Relaxed surfaces of VTi4Si3 (P-31m)

Miller indices refer to the conventional cell with roughly a = 7.3 Å, c = 5.0 Å. A slab's termination, or an adsorbate's site, needn't be the most stable one. Unless it was free, the lattice is the bulk crystal's, which may come from another functional.

A (11-22) slab (30 Si, 40 Ti and 10 V atoms), relaxed in RPBE:
80
Lattice="9.0147 0 0 0 12.9056 0 0 0 24.2095" pbc="T T F"
Si 7.589 0 7.42
Ti 2.894 1.601 7.608
Ti 2.894 11.305 7.608
Si 6.82 3.866 7.713
Si 6.82 9.039 7.713
V 8.693 2.228 7.923
Ti 4.278 4.306 7.892
Ti 4.278 8.6 7.892
V 8.693 10.677 7.923
Si 1.679 3.878 8.013
Si 1.679 9.028 8.013
Ti 6.567 6.453 8.065
Si 0.965 0 8.212
Ti 1.962 6.453 8.237
Ti 5.792 1.58 8.49
Ti 5.792 11.326 8.49
Ti 8.723 4.84 9.435
Si 4.343 6.453 9.406
Ti 8.723 8.066 9.435
Si 3.828 2.562 9.85
Si 3.828 10.343 9.85
Ti 3.446 0 9.95
Ti 1.198 2.094 9.963
V 5.674 4.329 10.012
V 5.674 8.577 10.012
Ti 1.198 10.812 9.963
Ti 7.973 0 10.057
Si 7.61 2.562 10.185
Si 7.61 10.344 10.185
Ti 2.684 4.833 10.547
Ti 2.684 8.073 10.547
Si 7.065 6.453 10.624
Si 1.334 0 11.561
Ti 5.669 1.592 11.592
Ti 5.669 11.314 11.592
Si 0.717 3.881 11.899
Si 0.717 9.024 11.899
V 2.633 2.16 12.105
Ti 7.14 4.29 12.105
Ti 0.426 6.453 12.091
Ti 4.84 6.453 12.118
Ti 7.14 8.615 12.105
V 2.633 10.746 12.105
Si 4.548 3.881 12.311
Si 4.548 9.024 12.311
Si 3.931 0 12.649
Ti 8.611 1.592 12.618
Ti 8.611 11.314 12.618
Si 7.215 6.453 13.585
Ti 2.582 4.833 13.662
Ti 2.582 8.073 13.662
Si 6.67 2.562 14.025
Si 6.67 10.344 14.025
Ti 6.307 0 14.153
Ti 4.067 2.094 14.247
V 8.606 4.329 14.198
V 8.606 8.577 14.198
Ti 4.067 10.812 14.247
Ti 1.819 0 14.259
Si 1.438 2.562 14.359
Si 1.438 10.343 14.359
Ti 5.557 4.84 14.774
Si 0.922 6.453 14.804
Ti 5.557 8.066 14.774
Ti 8.488 1.58 15.719
Ti 8.488 11.326 15.719
Si 4.301 0 15.997
Ti 3.304 6.453 15.972
Ti 7.713 6.453 16.144
Si 3.587 3.878 16.196
Si 3.587 9.028 16.196
V 5.587 2.228 16.286
Ti 0.988 4.306 16.317
Ti 0.988 8.6 16.317
V 5.587 10.677 16.286
Si 7.46 3.866 16.496
Si 7.46 9.039 16.496
Ti 2.372 1.601 16.602
Ti 2.372 11.305 16.602
Si 6.691 0 16.789

A (11-22) slab with S added as an adsorbate (1 S, 30 Si, 40 Ti and 10 V atoms), relaxed in RPBE with the first 43 atoms held:
81
Lattice="9.0147 0 0 0 12.9056 0 0 0 24.2095" pbc="T T F"
Si 7.589 0 6.17
Ti 2.894 1.601 6.358
Ti 2.894 11.305 6.358
Si 6.82 3.866 6.463
Si 6.82 9.039 6.463
Ti 4.278 4.306 6.642
Ti 4.278 8.6 6.642
V 8.693 2.228 6.673
V 8.693 10.677 6.673
Si 1.679 3.878 6.763
Ti 6.567 6.453 6.815
Si 1.679 9.028 6.763
Si 0.965 0 6.962
Ti 1.962 6.453 6.987
Ti 5.792 1.58 7.24
Ti 5.792 11.326 7.24
Ti 8.723 4.84 8.185
Si 4.343 6.453 8.156
Ti 8.723 8.066 8.185
Si 3.828 2.562 8.6
Si 3.828 10.343 8.6
Ti 3.446 0 8.7
Ti 1.198 2.094 8.713
Ti 1.198 10.812 8.713
Ti 7.973 0 8.807
V 5.674 4.329 8.762
V 5.674 8.577 8.762
Si 7.61 2.562 8.935
Si 7.61 10.344 8.935
Ti 2.684 4.833 9.297
Ti 2.684 8.073 9.297
Si 7.065 6.453 9.374
Si 1.334 0 10.311
Ti 5.669 1.592 10.342
Ti 5.669 11.314 10.342
Si 0.717 3.881 10.649
Si 0.717 9.024 10.649
Ti 0.426 6.453 10.841
V 2.633 2.16 10.855
Ti 7.14 4.29 10.855
Ti 4.84 6.453 10.868
Ti 7.14 8.615 10.855
V 2.633 10.746 10.855
Si 4.549 3.883 11.052
Si 4.549 9.023 11.052
Si 3.926 0 11.408
Ti 8.616 1.59 11.384
Ti 8.616 11.316 11.384
Si 7.228 6.453 12.325
Ti 2.586 4.832 12.403
Ti 2.586 8.074 12.403
Si 6.664 2.56 12.759
Si 6.664 10.346 12.759
Ti 6.303 0 12.896
V 8.608 4.332 12.949
V 8.608 8.574 12.949
Ti 4.072 2.108 12.988
Ti 4.072 10.797 12.988
Ti 1.829 0 13.052
Si 1.447 2.574 13.125
Si 1.447 10.332 13.125
Ti 5.578 4.848 13.505
Si 0.935 6.453 13.531
Ti 5.578 8.058 13.505
Ti 8.447 1.624 14.47
Ti 8.447 11.281 14.469
Si 4.323 0 14.718
Ti 3.324 6.453 14.684
Ti 7.729 6.453 14.883
V 5.607 2.229 15.037
Si 3.634 3.925 14.953
Si 3.634 8.981 14.953
V 5.607 10.677 15.037
Ti 1.008 4.341 15.064
Ti 1.008 8.565 15.064
Si 7.473 3.902 15.26
Si 7.473 9.003 15.259
Ti 2.508 1.683 15.376
Ti 2.508 11.223 15.376
Si 6.622 0 15.539
S 0.849 0 15.647

A (11-22) slab with S added as an adsorbate (1 S, 30 Si, 40 Ti and 10 V atoms), relaxed in RPBE with the first 43 atoms held:
81
Lattice="9.0147 0 0 0 12.9056 0 0 0 24.2095" pbc="T T F"
Si 7.589 0 6.17
Ti 2.894 1.601 6.358
Ti 2.894 11.305 6.358
Si 6.82 3.866 6.463
Si 6.82 9.039 6.463
Ti 4.278 4.306 6.642
Ti 4.278 8.6 6.642
V 8.693 2.228 6.673
V 8.693 10.677 6.673
Si 1.679 3.878 6.763
Ti 6.567 6.453 6.815
Si 1.679 9.028 6.763
Si 0.965 0 6.962
Ti 1.962 6.453 6.987
Ti 5.792 1.58 7.24
Ti 5.792 11.326 7.24
Ti 8.723 4.84 8.185
Si 4.343 6.453 8.156
Ti 8.723 8.066 8.185
Si 3.828 2.562 8.6
Si 3.828 10.343 8.6
Ti 3.446 0 8.7
Ti 1.198 2.094 8.713
Ti 1.198 10.812 8.713
Ti 7.973 0 8.807
V 5.674 4.329 8.762
V 5.674 8.577 8.762
Si 7.61 2.562 8.935
Si 7.61 10.344 8.935
Ti 2.684 4.833 9.297
Ti 2.684 8.073 9.297
Si 7.065 6.453 9.374
Si 1.334 0 10.311
Ti 5.669 1.592 10.342
Ti 5.669 11.314 10.342
Si 0.717 3.881 10.649
Si 0.717 9.024 10.649
Ti 0.426 6.453 10.841
V 2.633 2.16 10.855
Ti 7.14 4.29 10.855
Ti 4.84 6.453 10.868
Ti 7.14 8.615 10.855
V 2.633 10.746 10.855
Si 4.543 3.887 11.062
Si 4.543 9.019 11.062
Si 3.93 0 11.398
Ti 8.607 1.593 11.373
Ti 8.607 11.313 11.373
Ti 2.584 4.838 12.439
Si 7.231 6.453 12.373
Ti 2.584 8.067 12.439
Si 6.668 2.573 12.793
Si 6.668 10.333 12.793
Ti 6.303 0 12.905
V 8.601 4.32 12.949
V 8.601 8.586 12.949
Ti 1.82 0 13.007
Ti 4.067 2.097 12.991
Ti 4.066 10.809 12.991
Si 1.434 2.563 13.115
Si 1.434 10.343 13.114
Si 0.871 6.453 13.424
Ti 5.532 4.86 13.528
Ti 5.532 8.046 13.528
Ti 8.487 1.561 14.473
Ti 8.487 11.345 14.473
Si 4.28 0 14.729
Si 3.569 3.878 14.915
Ti 3.127 6.453 14.934
Si 3.57 9.028 14.915
V 5.556 2.217 15.044
Ti 7.789 6.453 14.978
V 5.556 10.689 15.044
Ti 0.972 4.301 15.119
Ti 0.972 8.605 15.119
Si 7.414 3.839 15.179
Si 7.414 9.067 15.179
Ti 2.362 1.6 15.355
Ti 2.362 11.306 15.354
Si 6.674 0 15.542
S 1.016 6.453 16.325
